Tetragonal Au2HgO4 from first principles

This crystal was derived from Ag2HgO4 (I41/a; itself a constructed crystal) by replacing Ag by Au.

Structure relaxed by r2SCAN in the program VASP. Also run on that structure: the hybrid HSE06 (VASP). Relaxed separately: PBEsol (VASP) and the machine-learned potential MACE-MPA-0.

Computing times, on virtual CPUs of a shared Intel Xeon server
Method | k-points | One run
r2SCAN (VASP) | 6×6×6 | not given
PBEsol (VASP) | 6×6×6 | not given
mBJ (VASP) | 6×6×6 | not given
TASK (GPAW) | 6×6×6 | 22 min on 8 CPUs
HSE12 (VASP) | 3×3×3 | not given
HSE06 (VASP) | 3×3×3 | not given
MACE-MPA-0 | n/a | under 1 s on 1 CPU
One run is the wall time to compute the 14-atom cell from scratch, at fixed geometry with those k-points, plus any analysis of its bands, orbitals and charges, which differs between methods. Semilocal runs correct the energies, forces and stresses of HSE12 (VASP) and HSE06 (VASP) for a coarse k-mesh, and a single run's time leaves them out.

Spin-orbit coupling is left out of the properties listed below, though the crystal holds Hg. The HSE06 k-mesh is coarse, which can put its gap about 0.05 eV off.

Property | Method and value
Band gap (eV) | r2SCAN gives 1.01, HSE06 gives 2.13, PBEsol gives 0.65
Formation energy (eV/atom) | r2SCAN gives −0.313, PBEsol gives −0.301, MACE-MPA-0 gives −0.304
Volume per atom (Å³) | r2SCAN gives 13.31, PBEsol gives 13.12, MACE-MPA-0 gives 14.02
Bulk modulus (GPa) | MACE-MPA-0 gives 86
Harmonic-mean electron mass (m_e) | r2SCAN gives 0.340, PBEsol gives 0.350
Harmonic-mean hole mass (m_e) | r2SCAN gives 1.97, PBEsol gives 2.20

In r2SCAN the gap is direct; the valence edge is mainly O p and Au d; the conduction edge is mainly Hg s and O s.

At 0 K, MACE-MPA-0 finds no imaginary vibration at the zone centre.

{"space_group": "I41/a (No. 88, origin choice 1)", "abc_angstrom": [6.035, 6.035, 10.232], "angles": [90, 90, 90], "sites": [["O", "16f", 0.2907, 0.3368, 0.2057], ["Au", "8c", 0, 0.25, 0.125], ["Hg", "4b", 0, 0, 0.5]]}

Hg has 8 O at 2.44 to 2.64 Å; Au has 4 O at 2.01 Å.